Relaxed structures from a DFT study of a Si vacancy near the interface of pseudomorphic Si0.5Ge0.5 on Si(001)

They can include metastable forms and reference structures, such as a clean host or a free molecule. Learned potentials proposed many of the starting structures, and made any amorphous part.

A periodic cell (Ge60Si179, charge -4), relaxed in r2SCAN:
239
Lattice="12.174 0 0 0 12.174 0 0 0 33.1968" pbc="T T T"
Ge 7.901 0.594 0.694
Si 11.583 1.817 0.679
Si 3.035 3.018 0.732
Si 6.665 4.263 0.673
Ge 10.337 5.471 0.673
Ge 1.826 6.67 0.722
Si 5.458 7.965 0.692
Ge 9.11 9.163 0.706
Ge 0.621 10.311 0.704
Si 4.26 11.571 0.728
Ge 0.027 0.024 2.121
Si 3.652 1.209 2.119
Ge 7.248 2.453 2.115
Ge 10.997 3.63 2.108
Si 2.412 4.815 2.12
Ge 6.074 6.11 2.059
Ge 9.786 7.321 2.14
Si 1.228 8.5 2.136
Si 4.893 9.766 2.104
Si 8.481 10.963 2.135
Si 1.868 0.62 3.528
Si 5.446 1.793 3.527
Ge 9.128 3.045 3.533
Si 0.628 4.263 3.532
Ge 4.23 5.478 3.511
Ge 7.901 6.732 3.539
Si 11.639 7.884 3.532
Ge 3.06 9.154 3.523
Si 6.685 10.366 3.521
Ge 10.322 11.56 3.519
Si 6.091 0.004 4.912
Si 0.033 6.07 4.903
Si 3.657 7.311 4.915
Si 7.297 8.57 4.91
Ge 11.004 9.708 4.923
Si 2.477 11.011 4.92
Ge 9.736 1.218 5.006
Ge 1.234 2.437 4.959
Ge 4.872 3.623 4.956
Ge 8.508 4.878 4.981
Si 7.862 0.621 6.344
Ge 1.856 6.669 6.332
Ge 5.487 7.91 6.306
Ge 9.134 9.096 6.342
Si 4.281 11.605 6.293
Si 11.59 1.827 6.396
Si 3.049 3.067 6.386
Si 6.698 4.225 6.372
Ge 10.408 5.486 6.371
Ge 0.66 10.428 6.355
Si 7.283 2.422 7.735
Ge 4.875 9.788 7.719
Ge 8.572 10.998 7.744
Si 0.032 0.053 7.807
Ge 3.678 1.226 7.763
Si 11.014 3.636 7.752
Si 2.486 4.864 7.775
Ge 6.104 6.059 7.774
Si 9.739 7.29 7.784
Ge 1.223 8.535 7.764
Ge 9.151 3.026 9.101
Si 7.943 6.701 9.15
Si 1.847 0.637 9.188
Si 5.507 1.876 9.167
Ge 0.656 4.25 9.189
Si 4.272 5.461 9.184
Ge 11.55 7.912 9.211
Ge 3.061 9.168 9.205
Ge 6.723 10.38 9.174
Si 10.407 11.562 9.161
Ge 8.546 4.88 10.548
Ge 6.139 0.078 10.601
Ge 9.767 1.195 10.578
Si 1.303 2.43 10.609
Si 4.867 3.653 10.563
Si 0.074 6.09 10.6
Ge 3.698 7.29 10.62
Ge 7.338 8.508 10.591
Si 10.945 9.772 10.577
Si 2.443 11.018 10.565
Si 7.965 0.638 12.04
Ge 11.636 1.821 12
Si 3.098 3.061 12.002
Ge 6.699 4.232 11.988
Ge 10.409 5.5 11.978
Si 1.869 6.646 12.01
Si 5.525 7.922 12.02
Si 9.152 9.201 11.979
Ge 0.623 10.38 11.954
Ge 4.256 11.627 11.993
Si 3.714 1.281 13.412
Si 7.372 2.44 13.419
Si 2.5 4.858 13.418
Ge 6.085 6.096 13.436
Ge 9.724 7.36 13.381
Ge 1.259 8.506 13.366
Ge 4.951 9.78 13.412
Si 8.59 10.995 13.384
Si 0.028 12.164 13.41
Ge 10.993 3.662 13.451
Ge 1.875 0.632 14.766
Si 9.134 3.079 14.827
Si 0.689 4.279 14.791
Si 7.937 6.681 14.799
Ge 11.578 7.959 14.82
Ge 3.104 9.104 14.825
Si 10.393 11.568 14.769
Ge 5.546 1.865 14.862
Si 4.293 5.436 14.871
Ge 6.795 10.472 14.874
Ge 9.763 1.208 16.187
Ge 1.294 2.476 16.228
Si 8.511 4.894 16.192
Ge 0.031 6.074 16.21
Si 3.683 7.261 16.213
Ge 7.34 8.509 16.203
Si 10.975 9.797 16.204
Ge 2.506 10.985 16.241
Si 5.029 3.699 16.318
Si 6.236 0.128 16.366
Si 11.594 1.861 17.572
Si 3.162 3.07 17.605
Si 10.338 5.432 17.553
Si 1.866 6.695 17.591
Si 5.472 7.91 17.578
Si 9.178 9.136 17.582
Si 0.617 10.377 17.585
Si 4.363 11.631 17.621
Si 8.045 0.82 17.819
Si 6.9 4.176 17.76
Si 0.033 0.035 18.936
Si 10.659 3.54 18.917
Si 2.378 4.84 18.947
Si 6.077 6.072 18.898
Si 9.728 7.27 18.908
Si 1.214 8.525 18.923
Si 4.892 9.751 18.931
Si 8.558 10.969 18.914
Si 3.845 1.294 19.001
Si 8.251 2.727 19.64
Si 0.44 4.194 20.206
Si 1.905 0.645 20.264
Si 5.782 1.939 20.306
Si 4.239 5.452 20.281
Si 7.878 6.68 20.279
Si 11.551 7.885 20.268
Si 3.044 9.139 20.275
Si 6.719 10.367 20.288
Si 10.359 11.571 20.299
Si 9.527 1.295 21.422
Si 8.38 4.67 21.409
Si 6.068 0.018 21.644
Si 1.143 2.428 21.605
Si 12.113 6.028 21.601
Si 3.625 7.289 21.623
Si 7.29 8.518 21.627
Si 10.944 9.72 21.622
Si 2.421 10.964 21.629
Si 4.838 3.626 21.651
Si 10.213 5.376 22.847
Si 11.408 1.815 22.855
Si 7.909 0.577 22.978
Si 2.976 3.041 22.966
Si 6.662 4.273 22.976
Si 1.776 6.669 22.961
Si 5.454 7.907 22.983
Si 9.112 9.115 22.987
Si 0.583 10.341 22.976
Si 4.242 11.56 22.986
Si 12.094 0.02 24.277
Si 3.606 1.218 24.329
Si 7.274 2.422 24.316
Si 10.897 3.628 24.279
Si 2.396 4.861 24.339
Si 6.059 6.082 24.349
Si 9.693 7.228 24.271
Si 1.183 8.502 24.326
Si 4.841 9.73 24.344
Si 8.5 10.94 24.351
Si 1.762 0.61 25.66
Si 5.447 1.823 25.684
Si 9.097 3.028 25.683
Si 0.55 4.25 25.665
Si 4.228 5.471 25.7
Si 7.891 6.685 25.696
Si 11.516 7.873 25.661
Si 3.01 9.114 25.693
Si 6.67 10.334 25.705
Si 10.324 11.553 25.698
Si 1.179 2.434 27.038
Si 12.14 6.072 27.048
Si 10.929 9.712 27.04
Si 2.392 10.957 27.031
Si 9.713 1.21 27.056
Si 4.845 3.643 27.056
Si 8.499 4.853 27.055
Si 3.621 7.294 27.061
Si 7.285 8.509 27.064
Si 6.055 12.17 27.051
Si 7.884 0.603 28.417
Si 11.543 1.82 28.417
Si 3.012 3.038 28.408
Si 6.674 4.248 28.422
Si 10.322 5.468 28.422
Si 1.795 6.686 28.419
Si 5.454 7.896 28.418
Si 9.109 9.126 28.424
Si 0.583 10.334 28.404
Si 4.225 11.56 28.404
Si 3.626 1.212 29.775
Si 7.281 2.422 29.791
Si 10.942 3.645 29.787
Si 2.418 4.864 29.783
Si 6.063 6.074 29.787
Si 9.715 7.296 29.786
Si 1.2 8.522 29.781
Si 4.847 9.732 29.768
Si 8.502 10.958 29.785
Si 12.164 12.167 29.776
Si 9.116 3.032 31.15
Si 0.602 4.248 31.149
Si 11.547 7.914 31.139
Si 3.034 9.127 31.147
Si 6.668 10.346 31.139
Si 10.34 11.57 31.139
Si 1.818 0.597 31.156
Si 5.447 1.821 31.152
Si 4.243 5.471 31.162
Si 7.885 6.692 31.151
Si 9.759 1.218 32.515
Si 1.226 2.429 32.525
Si 4.836 3.64 32.532
Si 8.476 4.852 32.501
Si 12.171 6.088 32.483
Si 3.66 7.313 32.516
Si 7.267 8.523 32.507
Si 10.947 9.745 32.491
Si 2.464 10.954 32.52
Si 6.045 12.161 32.507

A periodic cell (Ge60Si179, charge -3, net moment 1 μB), relaxed in r2SCAN:
239
Lattice="12.174 0 0 0 12.174 0 0 0 33.1968" pbc="T T T"
Ge 7.899 0.594 0.693
Si 11.581 1.817 0.679
Si 3.034 3.018 0.732
Si 6.664 4.263 0.674
Ge 10.336 5.471 0.673
Ge 1.825 6.67 0.721
Si 5.457 7.964 0.691
Ge 9.107 9.163 0.705
Ge 0.619 10.311 0.704
Si 4.258 11.57 0.727
Ge 0.026 0.024 2.121
Si 3.652 1.209 2.118
Ge 7.249 2.454 2.115
Ge 10.997 3.631 2.108
Si 2.413 4.817 2.119
Ge 6.074 6.111 2.06
Ge 9.786 7.321 2.138
Si 1.227 8.5 2.134
Si 4.892 9.765 2.103
Si 8.48 10.964 2.134
Si 1.866 0.62 3.527
Si 5.446 1.795 3.526
Ge 9.128 3.046 3.533
Si 0.629 4.264 3.532
Ge 4.23 5.479 3.51
Ge 7.901 6.733 3.538
Si 11.638 7.885 3.531
Ge 3.059 9.154 3.521
Si 6.684 10.366 3.521
Ge 10.321 11.561 3.519
Si 6.091 0.005 4.912
Si 0.034 6.073 4.904
Si 3.657 7.312 4.915
Si 7.297 8.57 4.91
Ge 11.004 9.709 4.922
Si 2.476 11.012 4.919
Ge 9.736 1.22 5.006
Ge 1.236 2.439 4.958
Ge 4.873 3.625 4.956
Ge 8.508 4.88 4.98
Si 7.862 0.624 6.343
Ge 1.857 6.672 6.332
Ge 5.487 7.912 6.306
Ge 9.134 9.098 6.342
Si 4.28 11.607 6.293
Si 11.591 1.828 6.394
Si 3.051 3.07 6.385
Si 6.699 4.228 6.371
Ge 10.408 5.487 6.369
Ge 0.659 10.429 6.353
Si 7.285 2.425 7.735
Ge 4.874 9.791 7.719
Ge 8.57 11.001 7.743
Si 0.033 0.055 7.806
Ge 3.679 1.229 7.763
Si 11.015 3.639 7.751
Si 2.488 4.867 7.774
Ge 6.104 6.062 7.774
Si 9.741 7.291 7.783
Ge 1.225 8.538 7.763
Ge 9.152 3.029 9.102
Si 7.945 6.704 9.149
Si 1.848 0.638 9.188
Si 5.508 1.879 9.167
Ge 0.658 4.253 9.188
Si 4.273 5.465 9.183
Ge 11.552 7.914 9.21
Ge 3.062 9.171 9.204
Ge 6.723 10.382 9.173
Si 10.406 11.566 9.159
Ge 8.548 4.884 10.547
Ge 6.14 0.08 10.601
Ge 9.769 1.198 10.578
Si 1.304 2.433 10.609
Si 4.869 3.656 10.562
Si 0.076 6.091 10.6
Ge 3.699 7.293 10.619
Ge 7.34 8.512 10.589
Si 10.946 9.775 10.574
Si 2.444 11.021 10.566
Si 7.966 0.641 12.038
Ge 11.638 1.823 12
Si 3.099 3.063 12.001
Ge 6.7 4.236 11.986
Ge 10.41 5.503 11.977
Si 1.871 6.649 12.011
Si 5.527 7.926 12.018
Si 9.154 9.204 11.976
Ge 0.623 10.383 11.954
Ge 4.257 11.629 11.994
Si 3.715 1.284 13.412
Si 7.374 2.443 13.417
Ge 10.995 3.665 13.45
Si 2.504 4.86 13.419
Ge 6.088 6.1 13.434
Ge 9.726 7.364 13.379
Ge 1.26 8.51 13.365
Ge 4.953 9.782 13.412
Si 8.592 10.998 13.383
Si 0.029 12.167 13.411
Ge 1.876 0.634 14.767
Si 9.136 3.081 14.825
Si 0.691 4.281 14.79
Si 7.938 6.685 14.796
Ge 11.58 7.96 14.819
Ge 3.105 9.107 14.824
Si 10.394 11.571 14.769
Ge 5.548 1.867 14.861
Si 4.297 5.438 14.871
Ge 6.798 10.473 14.872
Ge 9.764 1.21 16.186
Ge 1.295 2.479 16.229
Si 8.512 4.897 16.189
Ge 0.033 6.075 16.208
Si 3.684 7.263 16.212
Ge 7.342 8.512 16.201
Si 10.978 9.798 16.202
Ge 2.509 10.988 16.241
Si 5.032 3.7 16.319
Si 6.238 0.13 16.364
Si 11.594 1.861 17.572
Si 3.164 3.071 17.604
Si 10.339 5.434 17.552
Si 1.867 6.696 17.59
Si 5.473 7.913 17.577
Si 9.181 9.136 17.58
Si 0.62 10.377 17.584
Si 4.367 11.633 17.62
Si 8.047 0.819 17.819
Si 6.904 4.181 17.76
Si 0.036 0.035 18.936
Si 10.655 3.541 18.914
Si 2.378 4.841 18.945
Si 6.077 6.074 18.896
Si 9.729 7.271 18.908
Si 1.215 8.525 18.922
Si 4.893 9.753 18.931
Si 8.56 10.968 18.913
Si 3.849 1.297 18.999
Si 8.25 2.729 19.637
Si 0.438 4.192 20.206
Si 1.909 0.645 20.264
Si 5.788 1.937 20.309
Si 4.239 5.451 20.279
Si 7.878 6.68 20.279
Si 11.552 7.884 20.267
Si 3.045 9.139 20.275
Si 6.722 10.365 20.287
Si 10.361 11.569 20.298
Si 9.527 1.292 21.421
Si 8.38 4.668 21.406
Si 6.069 0.015 21.643
Si 1.143 2.427 21.603
Si 4.838 3.624 21.65
Si 12.112 6.027 21.6
Si 3.625 7.287 21.621
Si 7.289 8.516 21.627
Si 10.944 9.717 21.622
Si 2.422 10.963 21.629
Si 10.213 5.372 22.846
Si 11.408 1.813 22.854
Si 7.909 0.573 22.979
Si 2.977 3.037 22.965
Si 6.663 4.27 22.975
Si 1.775 6.666 22.959
Si 5.453 7.903 22.983
Si 9.112 9.11 22.986
Si 0.583 10.339 22.976
Si 4.242 11.557 22.986
Si 12.091 0.017 24.276
Si 3.606 1.214 24.328
Si 7.273 2.418 24.316
Si 10.895 3.625 24.279
Si 2.394 4.857 24.337
Si 6.058 6.077 24.348
Si 9.69 7.224 24.272
Si 1.182 8.499 24.326
Si 4.839 9.726 24.343
Si 8.499 10.934 24.351
Si 1.759 0.607 25.658
Si 5.446 1.819 25.683
Si 9.095 3.025 25.683
Si 0.548 4.246 25.665
Si 4.226 5.466 25.697
Si 7.888 6.681 25.696
Si 11.513 7.869 25.659
Si 3.008 9.11 25.692
Si 6.668 10.329 25.704
Si 10.321 11.549 25.698
Si 1.177 2.43 27.038
Si 12.137 6.068 27.047
Si 10.926 9.708 27.039
Si 2.389 10.954 27.029
Si 6.054 12.166 27.05
Si 9.711 1.206 27.056
Si 4.843 3.639 27.055
Si 8.496 4.849 27.056
Si 3.619 7.289 27.06
Si 7.282 8.505 27.063
Si 7.881 0.6 28.416
Si 11.54 1.817 28.417
Si 3.01 3.035 28.407
Si 6.671 4.245 28.422
Si 10.319 5.465 28.422
Si 1.792 6.683 28.417
Si 5.451 7.893 28.417
Si 9.105 9.122 28.424
Si 0.58 10.331 28.404
Si 4.221 11.557 28.402
Si 3.624 1.209 29.774
Si 7.279 2.42 29.791
Si 10.94 3.642 29.788
Si 2.417 4.862 29.781
Si 6.061 6.071 29.786
Si 9.713 7.294 29.786
Si 1.198 8.519 29.78
Si 4.844 9.729 29.765
Si 8.5 10.955 29.785
Si 12.162 12.164 29.775
Si 9.113 3.031 31.149
Si 0.601 4.246 31.148
Si 11.545 7.912 31.138
Si 3.032 9.125 31.145
Si 6.664 10.344 31.137
Si 10.338 11.568 31.138
Si 1.816 0.595 31.155
Si 5.444 1.82 31.151
Si 4.241 5.47 31.16
Si 7.883 6.69 31.151
Si 9.758 1.217 32.514
Si 1.224 2.428 32.525
Si 4.835 3.64 32.532
Si 8.476 4.851 32.501
Si 12.171 6.087 32.483
Si 3.659 7.313 32.516
Si 7.266 8.522 32.506
Si 10.945 9.744 32.492
Si 2.462 10.953 32.52
Si 6.044 12.16 32.507

A periodic cell (Ge60Si179, charge -2), relaxed in r2SCAN:
239
Lattice="12.174 0 0 0 12.174 0 0 0 33.1968" pbc="T T T"
Ge 7.906 0.602 0.698
Si 11.588 1.825 0.68
Si 3.042 3.03 0.736
Si 6.671 4.273 0.676
Ge 10.341 5.478 0.672
Ge 1.829 6.678 0.72
Si 5.46 7.972 0.692
Ge 9.113 9.169 0.705
Ge 0.624 10.318 0.705
Si 4.264 11.579 0.731
Ge 0.023 0.025 2.121
Si 3.651 1.212 2.121
Ge 7.248 2.457 2.117
Ge 10.992 3.632 2.108
Si 2.41 4.821 2.121
Ge 6.071 6.114 2.061
Ge 9.782 7.321 2.137
Si 1.225 8.501 2.132
Si 4.891 9.767 2.106
Si 8.48 10.965 2.135
Si 1.864 0.61 3.527
Si 5.445 1.787 3.53
Ge 9.126 3.036 3.535
Si 0.624 4.252 3.533
Ge 4.229 5.472 3.511
Ge 7.899 6.724 3.537
Si 11.635 7.876 3.529
Ge 3.057 9.145 3.52
Si 6.685 10.357 3.522
Ge 10.319 11.551 3.522
Si 0.023 6.058 4.902
Si 3.649 7.299 4.915
Si 7.29 8.555 4.913
Ge 10.995 9.693 4.925
Si 2.468 10.997 4.921
Si 6.083 12.163 4.915
Ge 9.724 1.203 5.008
Ge 1.221 2.419 4.96
Ge 4.862 3.612 4.956
Ge 8.497 4.866 4.979
Ge 1.847 6.646 6.327
Ge 5.479 7.889 6.306
Ge 9.128 9.072 6.346
Si 4.272 11.579 6.296
Si 7.853 0.597 6.35
Si 11.576 1.797 6.397
Si 3.039 3.041 6.381
Si 6.688 4.204 6.37
Ge 10.396 5.462 6.365
Ge 0.651 10.402 6.355
Si 7.267 2.397 7.737
Si 10.992 3.609 7.747
Ge 4.861 9.758 7.724
Si 0.007 0.015 7.811
Ge 3.664 1.198 7.76
Si 2.467 4.834 7.766
Ge 6.087 6.035 7.771
Si 9.731 7.258 7.785
Ge 1.213 8.504 7.761
Ge 8.553 10.965 7.752
Ge 9.133 2.99 9.105
Si 7.929 6.665 9.147
Si 1.829 0.596 9.177
Si 5.491 1.839 9.168
Ge 0.633 4.219 9.178
Si 4.253 5.417 9.172
Ge 11.546 7.873 9.213
Ge 3.05 9.117 9.206
Ge 6.708 10.335 9.186
Si 10.385 11.51 9.179
Ge 8.521 4.844 10.546
Si 2.412 10.968 10.55
Ge 6.114 0.035 10.603
Ge 9.741 1.151 10.579
Si 1.276 2.394 10.586
Si 4.848 3.616 10.561
Si 0.062 6.049 10.606
Ge 3.68 7.227 10.618
Ge 7.32 8.455 10.604
Si 10.917 9.705 10.601
Si 7.939 0.587 12.042
Ge 11.617 1.78 11.984
Si 3.061 3.022 11.978
Ge 6.679 4.184 11.992
Ge 10.382 5.471 11.968
Si 1.862 6.586 12.026
Si 5.509 7.823 12.023
Si 9.127 9.111 12.018
Ge 0.605 10.328 11.957
Ge 4.219 11.566 11.974
Si 3.654 1.23 13.363
Si 7.343 2.389 13.421
Ge 10.972 3.633 13.414
Si 2.51 4.798 13.444
Ge 1.236 8.449 13.369
Ge 4.897 9.685 13.36
Si 8.559 10.932 13.381
Si 12.168 12.122 13.397
Ge 6.08 6.016 13.491
Ge 9.663 7.252 13.457
Ge 1.832 0.595 14.755
Ge 5.465 1.8 14.798
Si 9.126 3.065 14.8
Si 0.649 4.256 14.765
Ge 11.547 7.924 14.82
Ge 3.09 9.021 14.829
Ge 6.741 10.312 14.801
Si 10.361 11.538 14.761
Si 4.316 5.306 14.941
Si 7.91 6.489 14.947
Ge 9.703 1.197 16.146
Ge 1.21 2.452 16.198
Ge 0.027 6.056 16.201
Si 3.709 7.179 16.229
Ge 7.326 8.417 16.222
Si 10.94 9.775 16.191
Ge 2.461 10.923 16.209
Si 6.111 12.147 16.188
Si 5.075 3.539 16.41
Si 8.428 4.639 16.402
Si 7.779 0.907 17.541
Si 3.087 3.021 17.547
Si 10.315 5.475 17.54
Si 11.521 1.86 17.564
Si 1.866 6.678 17.588
Si 5.524 7.71 17.628
Si 9.121 9.224 17.577
Si 0.578 10.362 17.566
Si 4.314 11.533 17.575
Si 6.996 3.342 18.245
Si 8.449 11.14 18.848
Si 12.147 0.034 18.908
Si 3.664 1.211 18.927
Si 10.93 3.695 18.939
Si 2.474 4.848 18.933
Si 6.194 5.782 18.942
Si 9.72 7.342 18.899
Si 1.213 8.528 18.91
Si 4.9 9.652 18.9
Si 5.556 2.056 20.05
Si 8.922 3.185 20.054
Si 6.685 10.421 20.239
Si 10.286 11.644 20.238
Si 1.81 0.633 20.256
Si 0.611 4.284 20.261
Si 4.285 5.505 20.295
Si 7.889 6.738 20.271
Si 11.547 7.939 20.26
Si 3.04 9.157 20.263
Si 6.079 0.166 21.48
Si 9.635 1.362 21.494
Si 1.201 2.461 21.622
Si 4.843 3.664 21.623
Si 8.532 4.915 21.608
Si 12.169 6.115 21.623
Si 3.642 7.337 21.623
Si 7.3 8.591 21.602
Si 10.925 9.798 21.59
Si 2.425 10.992 21.613
Si 7.885 0.675 22.915
Si 11.489 1.884 22.911
Si 4.28 11.659 22.905
Si 3.024 3.075 22.987
Si 6.686 4.305 22.956
Si 10.339 5.514 22.984
Si 1.816 6.735 22.983
Si 5.475 7.968 22.965
Si 9.12 9.177 22.973
Si 0.584 10.392 22.959
Si 12.128 0.059 24.296
Si 3.637 1.252 24.331
Si 7.291 2.478 24.318
Si 10.945 3.686 24.334
Si 2.419 4.905 24.341
Si 6.08 6.129 24.323
Si 9.732 7.347 24.335
Si 1.195 8.568 24.33
Si 4.867 9.817 24.292
Si 8.502 11.023 24.301
Si 1.795 0.647 25.671
Si 5.468 1.863 25.686
Si 9.116 3.073 25.691
Si 0.594 4.295 25.701
Si 4.254 5.517 25.69
Si 7.904 6.731 25.693
Si 11.552 7.954 25.703
Si 3.038 9.188 25.665
Si 6.686 10.395 25.675
Si 10.324 11.609 25.681
Si 3.64 7.352 27.036
Si 7.292 8.562 27.045
Si 2.413 10.998 27.039
Si 6.075 0.036 27.051
Si 9.728 1.252 27.061
Si 1.209 2.468 27.056
Si 4.863 3.686 27.054
Si 8.512 4.899 27.057
Si 12.16 6.122 27.063
Si 10.937 9.783 27.056
Si 7.899 0.635 28.421
Si 11.561 1.853 28.422
Si 3.039 3.072 28.418
Si 6.689 4.283 28.423
Si 10.336 5.504 28.426
Si 1.821 6.733 28.414
Si 5.466 7.941 28.406
Si 9.113 9.163 28.42
Si 0.599 10.382 28.413
Si 4.244 11.596 28.407
Si 0.004 0.028 29.787
Si 3.644 1.242 29.782
Si 7.292 2.453 29.793
Si 10.953 3.675 29.789
Si 2.434 4.902 29.779
Si 6.071 6.111 29.777
Si 9.719 7.33 29.784
Si 1.208 8.557 29.779
Si 4.855 9.762 29.767
Si 8.509 10.986 29.79
Si 9.127 3.053 31.15
Si 0.617 4.274 31.145
Si 7.891 6.714 31.148
Si 11.554 7.936 31.136
Si 3.041 9.152 31.145
Si 6.674 10.367 31.141
Si 10.35 11.589 31.141
Si 1.833 0.624 31.162
Si 5.461 1.844 31.158
Si 4.255 5.498 31.159
Si 6.051 0.005 32.512
Si 9.762 1.234 32.517
Si 1.233 2.451 32.528
Si 4.842 3.663 32.533
Si 8.481 4.87 32.5
Si 0.001 6.106 32.482
Si 3.662 7.333 32.516
Si 7.271 8.539 32.508
Si 10.951 9.76 32.495
Si 2.468 10.972 32.525
